Relaxed structures from a DFT study of Sc on Ir's site in Ir (Fm-3m)

They can include metastable forms and reference structures, such as a clean host or a free molecule. Learned potentials proposed many of the starting structures, and made any amorphous part.

A periodic cell (Ir215Sc), relaxed in r2SCAN:
216
Lattice="0 11.5368 11.5368 11.5368 0 11.5368 11.5368 11.5368 0" pbc="T T T"
Sc 0 0 0
Ir 1.935 1.935 0
Ir 3.868 3.868 0
Ir 5.768 5.768 0
Ir 7.669 7.669 0
Ir 9.602 9.602 0
Ir 1.935 0 1.935
Ir 0 1.935 1.935
Ir 3.845 1.924 1.924
Ir 1.924 3.845 1.924
Ir 5.77 3.845 1.925
Ir 3.845 5.77 1.925
Ir 7.692 5.766 1.925
Ir 5.766 7.692 1.925
Ir 9.613 7.692 1.924
Ir 7.692 9.613 1.924
Ir 11.537 9.602 1.935
Ir 9.602 11.537 1.935
Ir 1.924 1.924 3.845
Ir 5.77 1.925 3.845
Ir 3.843 3.843 3.843
Ir 7.691 3.846 3.846
Ir 1.925 5.77 3.845
Ir 5.768 5.768 3.847
Ir 9.611 5.766 3.845
Ir 3.846 7.691 3.846
Ir 7.693 7.693 3.843
Ir 5.766 9.611 3.845
Ir 9.613 9.613 3.845
Ir 11.537 11.537 3.831
Ir 3.868 0 3.868
Ir 0 3.868 3.868
Ir 11.537 7.669 3.868
Ir 7.669 11.537 3.868
Ir 5.768 0 5.768
Ir 3.845 1.925 5.77
Ir 7.692 1.925 5.766
Ir 1.925 3.845 5.77
Ir 5.768 3.847 5.768
Ir 9.611 3.845 5.766
Ir 0 5.768 5.768
Ir 3.847 5.768 5.768
Ir 7.69 5.768 5.768
Ir 11.537 5.768 5.768
Ir 1.925 7.692 5.766
Ir 5.768 7.69 5.768
Ir 9.611 7.692 5.77
Ir 13.462 7.692 5.77
Ir 3.845 9.611 5.766
Ir 7.692 9.611 5.77
Ir 11.537 9.615 5.766
Ir 15.382 9.611 5.77
Ir 5.768 11.537 5.768
Ir 9.615 11.537 5.766
Ir 13.459 11.537 5.766
Ir 7.692 13.462 5.77
Ir 11.537 13.459 5.766
Ir 9.611 15.382 5.77
Ir 7.669 0 7.669
Ir 5.766 1.925 7.692
Ir 9.613 1.924 7.692
Ir 3.846 3.846 7.691
Ir 7.693 3.843 7.693
Ir 11.537 3.868 7.669
Ir 1.925 5.766 7.692
Ir 5.768 5.768 7.69
Ir 9.611 5.77 7.692
Ir 13.462 5.77 7.692
Ir 0 7.669 7.669
Ir 3.843 7.693 7.693
Ir 7.691 7.691 7.691
Ir 11.537 7.693 7.693
Ir 15.383 7.691 7.691
Ir 1.924 9.613 7.692
Ir 5.77 9.611 7.692
Ir 9.614 9.614 7.691
Ir 13.459 9.614 7.691
Ir 17.303 9.611 7.692
Ir 3.868 11.537 7.669
Ir 7.693 11.537 7.693
Ir 11.537 11.537 7.691
Ir 15.381 11.537 7.693
Ir 5.77 13.462 7.692
Ir 9.614 13.459 7.691
Ir 13.459 13.459 7.691
Ir 7.691 15.383 7.691
Ir 11.537 15.381 7.693
Ir 9.611 17.303 7.692
Ir 9.602 0 9.602
Ir 7.692 1.924 9.613
Ir 11.537 1.935 9.602
Ir 5.766 3.845 9.611
Ir 9.613 3.845 9.613
Ir 3.845 5.766 9.611
Ir 7.692 5.77 9.611
Ir 11.537 5.766 9.615
Ir 15.382 5.77 9.611
Ir 1.924 7.692 9.613
Ir 5.77 7.692 9.611
Ir 9.614 7.691 9.614
Ir 13.459 7.691 9.614
Ir 17.303 7.692 9.611
Ir 0 9.602 9.602
Ir 3.845 9.613 9.613
Ir 7.691 9.614 9.614
Ir 11.537 9.614 9.614
Ir 15.382 9.614 9.614
Ir 1.935 11.537 9.602
Ir 5.766 11.537 9.615
Ir 9.614 11.537 9.614
Ir 13.46 11.537 9.614
Ir 17.308 11.537 9.615
Ir 7.691 13.459 9.614
Ir 11.537 13.46 9.614
Ir 15.382 13.459 9.614
Ir 5.77 15.382 9.611
Ir 9.614 15.382 9.614
Ir 13.459 15.382 9.614
Ir 7.692 17.303 9.611
Ir 11.537 17.308 9.615
Ir 9.602 1.935 11.537
Ir 11.537 3.831 11.537
Ir 7.669 3.868 11.537
Ir 5.768 5.768 11.537
Ir 9.615 5.766 11.537
Ir 13.459 5.766 11.537
Ir 3.868 7.669 11.537
Ir 7.693 7.693 11.537
Ir 11.537 7.691 11.537
Ir 15.381 7.693 11.537
Ir 1.935 9.602 11.537
Ir 5.766 9.615 11.537
Ir 9.614 9.614 11.537
Ir 13.46 9.614 11.537
Ir 17.308 9.615 11.537
Ir 3.831 11.537 11.537
Ir 7.691 11.537 11.537
Ir 11.537 11.537 11.537
Ir 15.382 11.537 11.537
Ir 19.243 11.537 11.537
Ir 5.766 13.459 11.537
Ir 9.614 13.46 11.537
Ir 13.46 13.46 11.537
Ir 17.308 13.459 11.537
Ir 7.693 15.381 11.537
Ir 11.537 15.382 11.537
Ir 15.381 15.381 11.537
Ir 9.615 17.308 11.537
Ir 13.459 17.308 11.537
Ir 11.537 19.243 11.537
Ir 7.692 5.77 13.462
Ir 11.537 5.766 13.459
Ir 5.77 7.692 13.462
Ir 9.614 7.691 13.459
Ir 13.459 7.691 13.459
Ir 7.691 9.614 13.459
Ir 11.537 9.614 13.46
Ir 15.382 9.614 13.459
Ir 5.766 11.537 13.459
Ir 9.614 11.537 13.46
Ir 13.46 11.537 13.46
Ir 17.308 11.537 13.459
Ir 7.691 13.459 13.459
Ir 11.537 13.46 13.46
Ir 15.382 13.459 13.459
Ir 19.229 13.461 13.461
Ir 9.614 15.382 13.459
Ir 13.459 15.382 13.459
Ir 17.303 15.382 13.462
Ir 21.15 15.382 13.461
Ir 11.537 17.308 13.459
Ir 15.382 17.303 13.462
Ir 13.461 19.229 13.461
Ir 15.382 21.15 13.461
Ir 9.611 5.77 15.382
Ir 7.691 7.691 15.383
Ir 11.537 7.693 15.381
Ir 5.77 9.611 15.382
Ir 9.614 9.614 15.382
Ir 13.459 9.614 15.382
Ir 7.693 11.537 15.381
Ir 11.537 11.537 15.382
Ir 15.381 11.537 15.381
Ir 9.614 13.459 15.382
Ir 13.459 13.459 15.382
Ir 17.303 13.462 15.382
Ir 21.15 13.461 15.382
Ir 11.537 15.381 15.381
Ir 15.383 15.383 15.383
Ir 19.23 15.38 15.38
Ir 13.462 17.303 15.382
Ir 17.305 17.305 15.384
Ir 15.38 19.23 15.38
Ir 13.461 21.15 15.382
Ir 9.611 7.692 17.303
Ir 7.692 9.611 17.303
Ir 11.537 9.615 17.308
Ir 9.615 11.537 17.308
Ir 13.459 11.537 17.308
Ir 11.537 13.459 17.308
Ir 15.382 13.462 17.303
Ir 13.462 15.382 17.303
Ir 17.305 15.384 17.305
Ir 15.384 17.305 17.305
Ir 19.227 17.305 17.305
Ir 17.305 19.227 17.305
Ir 11.537 11.537 19.243
Ir 13.461 13.461 19.229
Ir 15.38 15.38 19.23
Ir 17.305 17.305 19.227
Ir 19.23 19.23 19.23
Ir 21.15 21.15 19.229
Ir 15.382 13.461 21.15
Ir 13.461 15.382 21.15
Ir 21.15 19.229 21.15
Ir 19.229 21.15 21.15
